Relaxed point defects in BiGaO3 (R3c)

Each is one defect in a periodic cell, named by the atoms that it adds and removes. Nearby atoms may have rearranged, and its site needn't be the most stable one. Unless it was free, the lattice is the bulk crystal's, which may come from another functional.

One interstitial Bi atom (Bi13Ga12O36, charge +2, atomic moments summing to 0.9 μB), loosely relaxed in r2SCAN:
61
Lattice="5.5283 -6.3835 -4.5817 -2.7641 7.9794 -4.5817 5.5283 6.3835 4.5817" pbc="T T T"
O 3.871 2.615 -7.587
O 3.03 0.07 -7.405
Ga 2.786 1.657 -6.176
O 2.307 3.303 -5.309
O 1.602 5.885 -5.32
O 5.191 -1.511 -5.22
O 4.401 1.123 -5.249
O 4.208 5.091 -5.216
Ga 5.481 6.358 -5.067
O 7.196 5.78 -5.016
Bi 5.644 3.12 -4.697
Ga 2.714 4.774 -4.094
Ga 5.461 0.024 -3.903
Ga 8.31 4.791 -3.75
O 3.799 -0.517 -3.012
O 5.811 1.694 -2.954
O 0.48 1.818 -2.958
O 1.162 4.363 -2.968
O 3.218 6.411 -2.992
O 1.268 8.224 -3.02
O 3.095 -3.11 -2.913
O 3.946 3.68 -2.908
O 6.697 4.185 -2.854
O 6.778 8.463 -2.894
O 3.826 9.087 -2.866
O 6.327 -1 -2.587
O 0.526 10.671 -2.558
Bi 5.349 -3.182 -2.493
Bi 2.819 1.553 -2.436
Bi -0.119 6.42 -2.41
Bi 8.353 1.728 -2.29
Bi 2.83 11.049 -2.292
Bi 5.686 6.389 -2.214
Ga 2.691 -1.57 -1.581
Ga 5.574 3.145 -1.559
Ga 2.763 7.959 -1.616
Ga 0.032 3.197 -1.527
Bi 2.778 4.828 -1.314
O 2.375 0.118 -0.701
O 1.722 2.757 -0.661
O 1.487 6.82 -0.695
O 4.282 2.019 -0.647
O 9.826 2.078 -0.596
O 7.163 2.634 -0.575
O 5.161 4.854 -0.641
O 7.052 6.884 -0.571
O 4.419 7.411 -0.645
O 2.467 9.593 -0.592
O 4.257 11.656 -0.562
O 7.9 0.152 -0.455
Bi 5.44 0.014 -0.196
Bi 8.262 4.803 -0.078
Bi 5.481 9.564 -0.091
Ga 2.771 1.494 0.687
Ga 8.234 1.593 0.812
Ga 5.614 6.466 0.799
Bi 2.803 4.748 1.505
O 6.827 5.228 1.611
O 4.057 10.007 1.693
O 4.269 6.247 2.058
Bi 5.502 6.408 4.496

O in place of one Ga atom (Bi12Ga11O37, charge +1), loosely relaxed in r2SCAN:
60
Lattice="5.5283 -6.3835 -4.5817 -2.7641 7.9794 -4.5817 5.5283 6.3835 4.5817" pbc="T T T"
Bi 2.779 1.637 -8.945
O 3.116 -0.045 -7.533
O 4.039 2.699 -7.462
O 2.455 1.625 -5.737
O 5.159 -1.576 -5.24
O 4.213 5.143 -5.226
O 1.645 5.554 -5.225
O 7.142 5.885 -5.223
O 4.547 0.976 -5.052
O 2.364 2.742 -5.011
Bi 2.824 -1.566 -4.586
Bi 5.467 3.135 -4.641
Bi -0.042 3.306 -4.628
Ga 8.223 4.758 -3.884
Ga 5.579 -0.01 -3.782
Ga 2.764 4.932 -3.725
O 3.092 -3.045 -2.994
O 6.761 -1.305 -2.957
O 0.362 1.704 -2.954
O 6.598 4.243 -2.971
O 6.658 8.536 -3.004
O 3.831 9.122 -3.022
O 3.982 -0.615 -2.857
O 3.985 3.651 -2.938
O 1.164 4.235 -2.939
O 3.25 6.538 -2.886
O 1.294 8.42 -2.875
O 5.893 1.668 -2.844
Bi 5.606 -3.208 -2.395
Bi 8.271 1.619 -2.367
Bi 5.523 6.49 -2.416
Bi 2.739 1.558 -2.313
Bi -0.242 6.461 -2.288
Ga 0.008 3.157 -1.576
Ga 5.551 3.288 -1.566
Ga 2.833 -1.606 -1.536
Ga 8.284 -1.611 -1.539
Ga 2.744 8.003 -1.532
O 7.817 0.086 -0.71
O 9.749 2.057 -0.689
O 1.643 2.629 -0.654
O 7.193 2.757 -0.671
O 5.27 5.032 -0.669
O 7.187 7.016 -0.652
O 4.486 7.555 -0.672
O 2.415 9.71 -0.682
O 4.297 11.626 -0.685
O 2.594 0.064 -0.605
O 4.321 2.131 -0.585
O 1.634 6.796 -0.504
Bi 5.452 0.13 -0.067
Bi 2.739 4.788 -0.095
Ga 8.231 1.676 0.666
Ga 2.815 1.624 0.766
Ga 5.412 6.411 0.829
O 6.824 5.392 1.625
O 3.8 5.867 1.624
O 4.035 10.019 1.568
O 3.157 3.299 1.67
Bi 5.52 3.258 2.229

O in place of one Ga atom (Bi12Ga11O37, charge +3), loosely relaxed in r2SCAN:
60
Lattice="5.5283 -6.3835 -4.5817 -2.7641 7.9794 -4.5817 5.5283 6.3835 4.5817" pbc="T T T"
Bi 2.791 1.606 -8.866
O 3.217 -0.037 -7.568
O 3.97 2.774 -7.573
O 2.794 1.641 -5.619
O 5.194 -1.599 -5.221
O 2.572 2.791 -5.178
O 1.627 5.644 -5.222
O 7.282 6.227 -5.206
O 4.482 1.029 -5.137
O 4.269 5.248 -5.148
Bi 2.79 -1.547 -4.678
Bi 5.511 3.243 -4.636
Ga 8.311 4.742 -3.889
Ga 5.517 0.013 -3.748
Ga 2.784 4.957 -3.705
O 3.224 -3.093 -3.041
O 6.623 4.318 -2.98
O 6.681 8.444 -2.986
O 3.83 9.144 -3.002
O 6.721 -1.21 -2.898
O 0.452 1.68 -2.929
O 5.897 1.71 -2.858
O 3.969 3.631 -2.936
O 1.179 4.239 -2.94
O 1.217 8.444 -2.914
O 3.897 -0.538 -2.828
O 3.108 6.573 -2.841
Bi 5.576 -3.1 -2.393
Bi 8.257 1.596 -2.432
Bi 2.755 1.619 -2.331
Bi -0.033 6.349 -2.319
Bi 5.534 6.487 -2.318
Ga 2.733 -1.659 -1.584
Ga 0.073 3.129 -1.561
Ga 5.549 3.229 -1.561
Ga 8.309 -1.516 -1.528
Ga 2.683 8.054 -1.536
O 7.791 0.162 -0.719
O 10.012 1.76 -0.664
O 7.272 2.779 -0.679
O 2.277 9.773 -0.667
O 4.286 11.451 -0.734
O 2.098 -0.025 -0.648
O 4.3 2.027 -0.581
O 1.75 2.712 -0.649
O 5.08 4.869 -0.622
O 6.857 6.709 -0.578
O 4.328 7.588 -0.629
O 1.449 6.884 -0.53
Bi 5.496 0.063 -0.05
Bi 2.764 4.846 -0.079
Bi 5.507 9.563 -0.06
Ga 8.26 1.626 0.67
Ga 2.818 1.715 0.775
Ga 5.51 6.38 0.83
O 6.804 5.152 1.611
O 3.816 5.935 1.615
O 4.085 9.967 1.598
O 3.119 3.383 1.713
Bi 5.555 3.217 2.135

O in place of one Ga atom (Bi12Ga11O37, charge -1), loosely relaxed in r2SCAN:
60
Lattice="5.5283 -6.3835 -4.5817 -2.7641 7.9794 -4.5817 5.5283 6.3835 4.5817" pbc="T T T"
Bi 2.773 1.633 -8.914
O 3.042 -0.03 -7.487
O 4.044 2.706 -7.485
O 4.198 5.142 -5.284
O 1.631 5.644 -5.254
O 5.144 -1.54 -5.242
O 2.657 1.823 -5.156
O 2.34 3.154 -5.199
O 7.121 5.842 -5.239
O 4.668 1.03 -5.099
Bi 5.522 3.161 -4.655
Bi 2.775 -1.532 -4.621
Ga 8.228 4.77 -3.881
Ga 5.598 -0.025 -3.804
Ga 2.75 4.852 -3.773
O 3.059 -3.043 -2.978
O 6.798 -1.273 -2.98
O 3.999 3.602 -2.967
O 6.627 4.231 -2.95
O 3.197 6.503 -2.972
O 6.671 8.556 -2.97
O 3.838 9.076 -3.032
O 3.942 -0.554 -2.91
O 0.305 1.724 -2.916
O 5.94 1.662 -2.875
O 1.128 4.254 -2.921
O 1.287 8.41 -2.902
Bi 5.566 -3.282 -2.424
Bi 8.308 1.605 -2.358
Bi 2.751 1.549 -2.326
Bi -0.199 6.443 -2.309
Bi 5.664 6.561 -2.334
Ga 8.27 -1.628 -1.577
Ga 0.018 3.182 -1.553
Ga 5.551 3.246 -1.58
Ga 2.75 7.969 -1.59
Ga 2.796 -1.612 -1.549
O 7.853 0.06 -0.722
O 7.189 2.706 -0.674
O 4.394 7.516 -0.696
O 2.436 9.671 -0.678
O 2.549 0.053 -0.603
O 4.296 2.092 -0.631
O 9.762 2.082 -0.65
O 1.646 2.656 -0.643
O 5.229 4.928 -0.645
O 1.617 6.745 -0.614
O 4.253 11.641 -0.643
O 6.911 6.885 -0.535
Bi 5.494 0.025 -0.073
Bi 2.808 4.8 -0.116
Bi 5.43 9.654 -0.032
Ga 2.828 1.619 0.731
Ga 8.231 1.674 0.675
Ga 5.498 6.421 0.79
O 3.179 3.286 1.644
O 3.867 5.851 1.603
O 4.014 10.049 1.61
O 6.813 5.323 1.693
Bi 5.523 3.255 2.226

O in place of one Ga atom (Bi12Ga11O37, charge -3), loosely relaxed in r2SCAN:
60
Lattice="5.5283 -6.3835 -4.5817 -2.7641 7.9794 -4.5817 5.5283 6.3835 4.5817" pbc="T T T"
Bi 2.736 1.582 -8.908
O 3.087 -0.085 -7.497
O 4.005 2.704 -7.514
Bi 2.691 4.572 -6.889
O 5.12 -1.466 -5.272
O 4.254 5.254 -5.252
O 7.123 5.789 -5.262
O 4.739 1.08 -5.155
O 1.598 5.96 -5.172
O 2.319 3.455 -5.088
O 3.305 0.97 -4.985
Bi 2.765 -1.219 -4.728
Bi 5.494 3.319 -4.644
Ga 8.301 4.716 -3.894
Ga 5.652 -0.024 -3.803
Ga 2.712 4.836 -3.827
O 6.852 -1.191 -2.977
O 6.639 4.244 -2.953
O 3.123 6.492 -2.984
O 1.282 8.419 -2.989
O 3.857 9.076 -2.971
O 3.113 -3.081 -2.871
O 3.975 -0.506 -2.903
O 0.319 1.694 -2.916
O 5.916 1.69 -2.924
O 4.004 3.63 -2.945
O 1.065 4.294 -2.904
O 6.66 8.574 -2.906
Bi 2.759 1.551 -2.415
Bi -0.045 6.36 -2.427
Bi 8.301 1.624 -2.318
Bi 5.585 6.53 -2.316
Ga 2.765 -1.603 -1.575
Ga 8.286 -1.599 -1.597
Ga -0.038 3.208 -1.553
Ga 5.531 3.188 -1.575
Ga 2.717 7.988 -1.611
O 2.408 0.079 -0.653
O 7.943 0.063 -0.677
O 4.244 2.025 -0.69
O 7.155 2.64 -0.68
O 1.614 2.703 -0.665
O 1.517 6.79 -0.712
O 4.291 7.456 -0.685
O 2.368 9.664 -0.696
O 4.256 11.591 -0.661
O 9.774 2.07 -0.634
O 5.103 4.79 -0.632
O 6.698 6.811 -0.52
Bi 5.519 -0.007 -0.117
Bi 2.782 4.742 -0.125
Bi 5.619 9.48 -0.093
Ga 2.779 1.606 0.661
Ga 8.23 1.72 0.702
Ga 5.459 6.347 0.792
O 3.171 3.268 1.587
O 3.883 5.819 1.631
O 4.007 9.979 1.639
O 6.841 5.319 1.682
Bi 5.561 3.228 2.222

O in place of one Ga atom (Bi12Ga11O37, charge -5), loosely relaxed in r2SCAN:
60
Lattice="5.5283 -6.3835 -4.5817 -2.7641 7.9794 -4.5817 5.5283 6.3835 4.5817" pbc="T T T"
Bi 2.841 1.513 -8.825
O 4.114 2.576 -7.382
Bi 2.761 4.603 -6.785
O 7.241 5.873 -5.257
O 4.281 5.374 -5.175
O 1.554 5.845 -5.206
O 5.091 -1.523 -5.143
O 4.428 1.009 -4.98
O 2.598 3.434 -4.957
Bi 0.234 2.927 -4.754
Bi 2.871 -1.364 -4.565
Bi 5.258 3.203 -4.587
O -1.314 6.174 -4.283
Ga 8.245 4.805 -3.83
Ga 5.527 0.077 -3.732
Ga 2.654 4.867 -3.683
O 3.335 -2.918 -3.146
O 3.797 9.069 -3.084
O 6.558 4.236 -2.966
O 1.262 8.428 -2.966
O 6.769 -1.107 -2.937
O 3.067 6.551 -2.944
O 3.861 -0.405 -2.825
O 5.83 1.74 -2.82
O 4.004 3.761 -2.781
O 0.304 1.638 -2.705
O 1.08 4.363 -2.736
O 8.025 6.362 -2.62
O 6.608 8.799 -2.638
Bi 2.728 1.61 -2.342
Bi 8.312 1.707 -2.328
Bi -0.146 6.548 -2.214
Bi 5.858 6.523 -2.19
Ga 2.731 8.012 -1.555
Ga 8.335 -1.556 -1.518
Ga -0.052 3.228 -1.546
Ga 5.519 3.285 -1.518
Ga 2.575 -1.726 -1.329
O 4.549 10.849 -1.31
O 2.409 0.262 -0.695
O 9.717 2.071 -0.668
O 2.231 9.689 -0.694
O 7.926 0.101 -0.606
O 4.252 2.136 -0.58
O 7.169 2.749 -0.645
O 1.58 2.763 -0.552
O 1.534 6.859 -0.58
O 4.288 7.603 -0.563
O 5.231 4.923 -0.543
O 6.807 7.034 -0.28
Bi 5.541 -0.029 -0.095
Bi 2.675 4.813 -0.039
Ga 2.773 1.653 0.717
Ga 8.272 1.757 0.736
Ga 5.514 6.321 0.923
O 3.01 3.323 1.674
O 3.848 5.863 1.679
O 3.926 10.042 1.686
O 6.769 5.173 1.859
Bi 5.495 3.094 2.168

O in place of one Ga atom (Bi12Ga11O37, charge +2, atomic moments summing to 0.9 μB), loosely relaxed in r2SCAN:
60
Lattice="5.5283 -6.3835 -4.5817 -2.7641 7.9794 -4.5817 5.5283 6.3835 4.5817" pbc="T T T"
Bi 2.787 1.62 -8.82
O 3.186 -0.028 -7.53
O 3.948 2.795 -7.52
O 1.606 5.672 -5.25
O 5.217 -1.666 -5.197
O 2.414 3.014 -5.249
O 4.228 5.249 -5.195
O 7.266 6.216 -5.19
O 4.668 0.985 -5.124
O 2.683 1.793 -5.101
Bi 2.815 -1.527 -4.67
Bi 5.485 3.213 -4.682
Ga 8.284 4.758 -3.89
Ga 5.562 0.035 -3.754
Ga 2.772 4.926 -3.757
O 3.181 -3.088 -3.044
O 0.443 1.687 -2.956
O 3.954 3.592 -2.973
O 1.189 4.209 -2.958
O 6.61 4.301 -3.006
O 6.658 8.455 -2.966
O 3.807 9.147 -3.025
O 6.78 -1.145 -2.904
O 5.939 1.72 -2.862
O 3.114 6.553 -2.9
O 1.207 8.41 -2.93
O 3.936 -0.551 -2.826
Bi 5.555 -3.019 -2.464
Bi 8.264 1.581 -2.43
Bi 2.771 1.612 -2.326
Bi -0.046 6.351 -2.285
Bi 5.552 6.482 -2.34
Ga 2.718 -1.653 -1.576
Ga 0.091 3.107 -1.571
Ga 5.564 3.22 -1.587
Ga 2.707 8.037 -1.576
Ga 8.309 -1.53 -1.529
O 7.809 0.159 -0.715
O 10.024 1.753 -0.659
O 7.298 2.788 -0.706
O 4.344 7.586 -0.667
O 2.287 9.753 -0.69
O 4.244 11.49 -0.721
O 2.107 -0.032 -0.604
O 4.302 2.015 -0.591
O 1.759 2.685 -0.65
O 5.071 4.837 -0.648
O 6.825 6.638 -0.583
O 1.586 6.797 -0.571
Bi 5.491 0.026 -0.075
Bi 2.79 4.853 -0.102
Bi 5.445 9.584 -0.075
Ga 8.248 1.632 0.663
Ga 2.798 1.694 0.783
Ga 5.532 6.375 0.827
O 6.818 5.174 1.627
O 3.855 5.901 1.599
O 4.05 9.975 1.603
O 3.124 3.355 1.729
Bi 5.549 3.23 2.137

O in place of one Ga atom (Bi12Ga11O37, charge -2, atomic moments summing to 0.9 μB), loosely relaxed in r2SCAN:
60
Lattice="5.5283 -6.3835 -4.5817 -2.7641 7.9794 -4.5817 5.5283 6.3835 4.5817" pbc="T T T"
Bi 2.787 1.637 -8.902
O 4.036 2.742 -7.495
O 4.245 5.202 -5.297
O 1.667 5.833 -5.263
O 7.149 5.82 -5.252
O 5.188 -1.544 -5.248
O 2.336 3.481 -5.219
O 4.633 0.992 -5.111
O 2.689 2.169 -5.08
Bi 5.488 3.137 -4.66
Bi 2.777 -1.52 -4.634
Ga 8.232 4.75 -3.888
Ga 5.591 -0.01 -3.822
Ga 2.745 4.875 -3.791
O 3.983 3.6 -2.983
O 3.186 6.506 -2.978
O 3.863 9.063 -2.981
O 3.097 -3.075 -2.934
O 6.797 -1.189 -2.946
O 3.915 -0.546 -2.938
O 0.3 1.68 -2.913
O 5.916 1.674 -2.891
O 1.118 4.242 -2.944
O 6.63 4.212 -2.944
O 8.553 6.333 -2.9
O 1.291 8.42 -2.931
O 6.684 8.544 -2.925
Bi 5.594 -3.18 -2.452
Bi 2.722 1.562 -2.396
Bi 8.302 1.594 -2.335
Bi -0.159 6.448 -2.298
Bi 5.771 6.532 -2.28
Ga 8.306 -1.617 -1.578
Ga 0.011 3.18 -1.566
Ga 5.523 3.202 -1.582
Ga 2.777 7.956 -1.599
Ga 2.774 -1.614 -1.543
O 7.915 0.064 -0.695
O 4.256 2.043 -0.665
O 1.636 2.643 -0.673
O 7.158 2.662 -0.654
O 4.411 7.474 -0.68
O 2.425 9.64 -0.662
O 2.467 0.048 -0.619
O 9.765 2.081 -0.642
O 5.1 4.797 -0.617
O 1.611 6.782 -0.644
O 4.266 11.587 -0.638
O 6.906 6.67 -0.47
Bi 5.512 0.004 -0.083
Bi 2.813 4.787 -0.139
Bi 5.418 9.59 -0.04
Ga 2.822 1.612 0.691
Ga 8.245 1.662 0.709
Ga 5.507 6.349 0.787
O 3.157 3.295 1.606
O 3.863 5.843 1.604
O 4.015 10.02 1.616
O 6.795 5.223 1.72
Bi 5.529 3.22 2.218

O in place of one Ga atom (Bi12Ga11O37, charge -4, atomic moments summing to 0.9 μB), loosely relaxed in r2SCAN:
60
Lattice="5.5283 -6.3835 -4.5817 -2.7641 7.9794 -4.5817 5.5283 6.3835 4.5817" pbc="T T T"
Bi 2.785 1.51 -8.799
O 4.098 2.58 -7.38
Bi 2.77 4.606 -6.793
O 7.198 5.884 -5.254
O 4.277 5.33 -5.171
O 1.608 5.878 -5.21
O 5.102 -1.532 -5.147
O 4.39 0.955 -4.967
O 2.573 3.42 -4.96
Bi 0.309 2.887 -4.722
Bi 2.843 -1.356 -4.594
Bi 5.221 3.17 -4.584
O -1.337 5.985 -4.325
Ga 8.202 4.757 -3.798
Ga 5.511 0.052 -3.714
Ga 2.66 4.897 -3.7
O 3.325 -2.949 -3.176
O 6.521 4.22 -2.975
O 3.837 9.131 -3.015
O 6.769 -1.117 -2.927
O 3.093 6.57 -2.933
O 1.277 8.456 -2.921
O 3.845 -0.457 -2.8
O 0.315 1.685 -2.762
O 5.791 1.719 -2.814
O 3.976 3.748 -2.79
O 1.066 4.371 -2.77
O 6.652 8.76 -2.708
O 8.039 6.338 -2.629
Bi 2.738 1.639 -2.3
Bi 8.31 1.695 -2.337
Bi -0.138 6.52 -2.182
Bi 5.824 6.516 -2.21
Ga 8.303 -1.555 -1.509
Ga -0.063 3.22 -1.541
Ga 5.522 3.276 -1.52
Ga 2.741 8.042 -1.536
Ga 2.701 -1.579 -1.428
O 4.6 11.059 -1.291
O 2.431 0.221 -0.653
O 9.754 1.991 -0.682
O 7.182 2.742 -0.667
O 2.306 9.737 -0.674
O 7.904 0.089 -0.583
O 4.241 2.153 -0.567
O 1.589 2.741 -0.572
O 5.236 4.923 -0.559
O 1.503 6.87 -0.6
O 4.284 7.562 -0.557
O 6.794 7.076 -0.32
Bi 5.557 0.014 -0.046
Bi 2.689 4.813 -0.037
Ga 2.773 1.641 0.749
Ga 8.283 1.736 0.705
Ga 5.496 6.341 0.89
O 3.014 3.326 1.672
O 3.851 5.851 1.676
O 6.775 5.235 1.813
O 3.889 10.018 1.76
Bi 5.46 3.178 2.185

O in place of one Bi atom (Bi11Ga12O37, charge -1), loosely relaxed in r2SCAN:
60
Lattice="5.5283 -6.3835 -4.5817 -2.7641 7.9794 -4.5817 5.5283 6.3835 4.5817" pbc="T T T"
O 3.218 1.26 -8.557
O 3.798 2.269 -7.691
O 2.951 0.185 -7.581
Ga 2.675 1.637 -6.035
O 4.369 1.027 -5.295
O 7.051 5.624 -5.256
O 1.599 5.819 -5.262
O 5.266 -1.541 -5.225
O 2.546 3.319 -5.178
O 4.223 5.358 -5.197
Bi 5.571 3.307 -4.623
Ga 5.523 0.042 -3.872
Ga 2.795 4.826 -3.821
O 3.92 -0.573 -3.007
O 0.327 1.674 -2.956
O 5.836 1.716 -2.978
O 3.862 9.07 -2.956
O 3.124 -3.1 -2.934
O 6.773 -1.09 -2.89
O 4.102 3.741 -2.923
O 1.19 4.244 -2.919
O 6.734 4.245 -2.927
O 3.067 6.527 -2.946
O 1.225 8.447 -2.948
O 6.564 8.53 -2.477
Bi 2.813 1.596 -2.368
Bi 5.529 -3.059 -2.311
Bi 8.316 1.658 -2.252
Bi 0.071 6.351 -2.316
Bi 5.556 6.477 -2.312
Ga 2.702 -1.579 -1.563
Ga 5.525 3.264 -1.564
Ga 2.779 7.973 -1.567
Ga 8.324 -1.524 -1.483
Ga 0.014 3.126 -1.543
O 2.661 0.121 -0.754
O 4.258 2.145 -0.65
O 1.645 2.593 -0.693
O 7.096 2.646 -0.65
O 1.482 6.832 -0.676
O 4.214 11.59 -0.696
O 7.955 0.124 -0.58
O 9.694 2.176 -0.626
O 5.156 4.905 -0.613
O 7.041 6.778 -0.586
O 4.403 7.455 -0.627
O 2.44 9.601 -0.648
Bi 5.499 0.087 -0.052
Bi 8.341 4.71 -0.063
Bi 5.55 9.568 -0.064
Bi 2.737 4.704 -0.004
Ga 2.71 1.511 0.619
Ga 2.767 11.157 0.63
Ga 8.402 1.538 0.792
Ga 5.518 6.341 0.784
O 2.889 3.146 1.631
O 6.814 5.188 1.63
O 4.057 10.115 1.634
O 3.887 5.732 1.666
Bi 5.474 3.206 2.216

O in place of one Bi atom (Bi11Ga12O37, charge -3), loosely relaxed in r2SCAN:
60
Lattice="5.5283 -6.3835 -4.5817 -2.7641 7.9794 -4.5817 5.5283 6.3835 4.5817" pbc="T T T"
O 3.72 1.91 -7.625
O 4.379 3.154 -7.235
Ga 2.574 1.499 -6.154
O 5.136 -1.535 -5.275
O 2.435 3.272 -5.275
O 4.247 5.263 -5.32
O 1.612 5.822 -5.266
O 4.309 1.045 -5.192
O 7.147 5.717 -5.248
Bi 5.48 3.148 -4.682
Ga 5.514 -0.022 -3.912
Ga 2.714 4.773 -3.888
Ga 8.232 4.795 -3.854
O 6.803 -1.167 -3
O 3.898 -0.623 -2.996
O 5.796 1.624 -2.969
O 4.01 3.662 -2.995
O 6.631 4.113 -2.986
O 1.087 4.221 -3.013
O 3.126 6.439 -3.004
O 1.303 8.425 -3.033
O 3.87 8.972 -3.015
O 2.999 -3.162 -2.902
O 0.326 1.681 -2.927
O 6.522 8.393 -2.612
O 8.505 6.055 -2.488
Bi 5.483 -3.135 -2.379
Bi 2.731 1.548 -2.406
Bi -0.291 6.436 -2.413
Bi 8.303 1.628 -2.314
Bi 5.477 6.408 -2.343
Ga 8.373 -1.585 -1.564
Ga -0.004 3.148 -1.56
Ga 5.53 3.199 -1.623
Ga 2.698 7.955 -1.634
Ga 2.713 -1.56 -1.544
O 2.568 0.155 -0.723
O 4.29 2.071 -0.736
O 7.095 2.597 -0.67
O 1.695 2.715 -0.72
O 1.402 6.877 -0.701
O 4.31 7.354 -0.681
O 2.469 9.615 -0.694
O 7.948 0.052 -0.645
O 9.69 2.138 -0.638
O 5.185 4.821 -0.617
O 6.943 6.803 -0.504
O 4.285 11.649 -0.541
Bi 5.543 0.009 -0.113
Bi 8.275 4.729 -0.092
Bi 2.791 4.873 -0.116
Bi 5.48 9.59 -0.085
Ga 2.912 1.675 0.568
Ga 8.364 1.51 0.743
Ga 5.519 6.373 0.79
O 3.291 3.391 1.507
O 3.874 5.894 1.635
O 4.014 9.956 1.599
O 6.781 5.244 1.705
Bi 5.57 3.212 2.263

O in place of one Bi atom (Bi11Ga12O37, charge -5), loosely relaxed in r2SCAN:
60
Lattice="5.5283 -6.3835 -4.5817 -2.7641 7.9794 -4.5817 5.5283 6.3835 4.5817" pbc="T T T"
O 4.169 3.338 -6.924
Ga 2.882 1.784 -6.523
O 4.383 1.095 -5.407
O 5.125 -1.624 -5.241
O 2.41 3.318 -5.157
O 4.219 5.412 -5.191
O 1.557 5.889 -5.188
O 7.184 5.72 -5.146
Bi 5.39 3.265 -4.763
Bi 0.126 3.117 -4.69
Ga 5.56 0.002 -4.008
Ga 8.265 4.694 -3.852
Ga 2.697 4.866 -3.835
O -1.728 7.708 -3.605
O 3.901 -0.55 -3.138
O 6.805 -1.1 -2.971
O 5.57 1.642 -3.006
O 6.637 4.1 -2.973
O 3.04 6.538 -2.96
O 1.117 8.472 -3.029
O 3.834 9.02 -2.98
O 3.017 -3.165 -2.878
O 0.431 1.662 -2.943
O 4.028 3.819 -2.943
O 1.137 4.156 -2.923
O 6.655 8.479 -2.675
Bi -0.327 6.303 -2.558
Bi 2.985 1.639 -2.429
O 8.552 5.804 -2.354
Bi 5.545 -2.968 -2.337
Bi 8.273 1.583 -2.339
Bi 5.603 6.481 -2.291
Ga 2.658 -1.651 -1.607
Ga 0.007 3.07 -1.566
Ga 5.563 3.257 -1.619
Ga 2.694 7.909 -1.585
Ga 8.422 -1.532 -1.459
O 2.838 0.11 -0.885
O 9.673 2.074 -0.694
O 4.273 2.262 -0.688
O 7.091 2.587 -0.668
O 4.38 7.427 -0.699
O 2.349 9.583 -0.706
O 7.942 0.084 -0.615
O 1.606 2.562 -0.57
O 5.22 4.889 -0.587
O 1.501 6.803 -0.617
O 7 6.854 -0.564
O 4.3 11.565 -0.512
Bi 8.308 4.828 -0.222
Bi 5.338 0.144 -0.065
Bi 2.839 4.698 -0.012
Ga 2.209 1.153 0.641
Ga 8.33 1.564 0.723
Ga 5.584 6.377 0.797
O 3.907 5.976 1.634
O 4.036 9.818 1.557
O 3.268 3.509 1.736
O 6.752 5.213 1.742
Bi 5.495 3.187 2.259

O in place of one Bi atom (Bi11Ga12O37, charge -2, atomic moments summing to 0.9 μB), loosely relaxed in r2SCAN:
60
Lattice="5.5283 -6.3835 -4.5817 -2.7641 7.9794 -4.5817 5.5283 6.3835 4.5817" pbc="T T T"
O 3.591 1.953 -7.716
O 4.286 3.081 -7.365
O 3.015 -0.302 -7.058
Ga 2.566 1.48 -6.099
O 5.159 -1.544 -5.284
O 2.418 3.285 -5.286
O 4.238 5.283 -5.302
O 1.6 5.848 -5.261
O 4.321 1.076 -5.237
O 7.147 5.712 -5.244
Bi 5.496 3.172 -4.678
Ga 5.516 0.007 -3.914
Ga 2.715 4.764 -3.881
Ga 8.234 4.832 -3.843
O 6.782 -1.142 -2.978
O 3.916 -0.625 -3.002
O 5.826 1.661 -3.008
O 4.013 3.666 -2.993
O 6.624 4.151 -2.99
O 1.068 4.25 -3.007
O 3.104 6.442 -2.992
O 1.308 8.461 -3.02
O 3.901 8.978 -2.994
O 3.064 -3.166 -2.898
O 0.326 1.679 -2.929
O 6.553 8.37 -2.617
Bi 2.744 1.549 -2.442
Bi -0.209 6.325 -2.381
Bi 5.443 -3.058 -2.346
Bi 8.321 1.627 -2.309
Bi 5.447 6.405 -2.329
Ga 5.546 3.213 -1.626
Ga 2.692 7.962 -1.622
Ga 8.371 -1.582 -1.542
Ga 2.684 -1.541 -1.527
Ga 0.012 3.11 -1.549
O 4.318 2.056 -0.77
O 2.55 0.173 -0.739
O 7.114 2.613 -0.677
O 1.728 2.723 -0.743
O 1.397 6.852 -0.721
O 4.297 7.359 -0.659
O 2.446 9.61 -0.672
O 7.95 0.055 -0.624
O 9.712 2.116 -0.629
O 5.168 4.814 -0.602
O 6.937 6.775 -0.481
O 4.281 11.633 -0.542
Bi 5.579 0.022 -0.098
Bi 8.268 4.723 -0.096
Bi 2.787 4.853 -0.092
Bi 5.45 9.572 -0.09
Ga 2.956 1.671 0.519
Ga 8.395 1.5 0.746
Ga 5.518 6.353 0.808
O 3.243 3.345 1.524
O 4.01 9.97 1.604
O 6.798 5.212 1.695
O 3.874 5.861 1.652
Bi 5.545 3.193 2.265
